Relaxed point defects in FeOsAl4 (I41/amd)

Each is one defect in a periodic cell, named by the atoms that it adds and removes. Nearby atoms may have rearranged, and its site needn't be the most stable one. Unless it was free, the lattice is the bulk crystal's, which may come from another functional.

One Fe vacancy (Al72Fe17Os18), relaxed in r2SCAN:
107
Lattice="-6.5378 -6.5378 -8.3681 -6.5378 6.5378 -8.3681 6.5378 6.5378 -8.3681" pbc="T T T"
Al -4.366 4.366 -22.249
Fe -6.538 4.359 -20.892
Os -4.356 6.538 -20.895
Al -4.354 4.354 -19.595
Al -8.714 2.181 -18.062
Al -4.361 2.181 -18.062
Al -6.538 4.35 -18.057
Al -2.179 4.361 -18.06
Al -4.35 6.538 -18.056
Al -2.179 8.715 -18.06
Os -6.538 2.173 -16.737
Os -2.193 2.193 -16.736
Fe -4.361 4.361 -16.736
Os -2.173 6.538 -16.736
Al -10.93 0 -15.435
Al -6.538 0 -15.413
Al -2.145 0 -15.435
Al 0 2.14 -15.44
Al -8.715 2.179 -15.412
Al -4.361 2.179 -15.412
Al -6.538 4.35 -15.417
Al -2.181 4.361 -15.41
Al -4.35 6.538 -15.416
Al 0 6.538 -15.411
Al -2.181 8.714 -15.41
Al 0 10.935 -15.44
Al -6.538 -2.171 -13.876
Al -2.172 -2.172 -13.881
Al -8.728 0 -13.876
Al -4.348 0 -13.876
Al -6.538 2.171 -13.876
Al -2.172 2.172 -13.881
Al 2.172 2.172 -13.881
Al 0 4.343 -13.878
Al -4.354 4.354 -13.878
Al -2.171 6.538 -13.873
Al 2.171 6.538 -13.873
Al 0 8.733 -13.878
Al 0 0 -13.766
Fe -8.717 -2.179 -12.552
Fe -4.358 -2.179 -12.552
Os -6.538 0 -12.552
Fe -8.717 2.179 -12.552
Fe -4.358 2.179 -12.552
Os -6.538 4.356 -12.578
Os -2.18 4.357 -12.552
Os 2.18 4.357 -12.552
Fe -4.359 6.538 -12.58
Fe 0 6.538 -12.552
Os -2.18 8.718 -12.552
Os 2.18 8.718 -12.552
Os -2.182 0 -12.527
Fe 0 2.179 -12.524
Al -6.538 -2.19 -11.228
Al -2.184 -2.183 -11.227
Al -8.709 0 -11.229
Al -4.366 0 -11.229
Al 0 0 -11.186
Al -6.538 2.19 -11.228
Al -2.184 2.183 -11.227
Al 2.184 2.183 -11.227
Al -4.366 4.366 -11.223
Al 0 4.367 -11.231
Al -2.195 6.538 -11.226
Al 2.195 6.538 -11.226
Al 0 8.709 -11.231
Al -6.538 -4.393 -9.67
Al -4.358 -2.177 -9.692
Al -6.538 0 -9.692
Al -2.188 0 -9.688
Al -4.358 2.177 -9.692
Al 0 2.188 -9.689
Al -6.538 4.393 -9.67
Al -2.177 4.357 -9.694
Al 2.177 4.357 -9.694
Al -4.397 6.538 -9.664
Al 0 6.538 -9.693
Al 4.397 6.538 -9.664
Os -4.345 -4.345 -8.368
Fe -6.538 -2.188 -8.367
Fe -2.176 -2.176 -8.368
Os -4.364 0 -8.368
Os 0 0 -8.368
Fe -6.538 2.188 -8.367
Fe -2.176 2.176 -8.368
Fe 2.176 2.176 -8.368
Os -4.345 4.345 -8.368
Os 4.345 4.345 -8.368
Os 0 4.364 -8.368
Fe -2.188 6.538 -8.369
Fe 2.188 6.538 -8.369
Al -4.357 -2.177 -7.042
Al -2.188 0 -7.048
Al -4.357 2.177 -7.042
Al 0 2.188 -7.048
Al -2.177 4.358 -7.044
Al 2.177 4.358 -7.044
Al -2.183 -2.184 -5.51
Al 0 0 -5.55
Al -2.183 2.184 -5.51
Al 2.183 2.184 -5.51
Fe -2.179 0 -4.212
Os 0 2.182 -4.21
Al 0 0 -2.97
Al -2.172 -2.172 -2.855
Al -2.172 2.172 -2.855
Al 2.172 2.172 -2.855
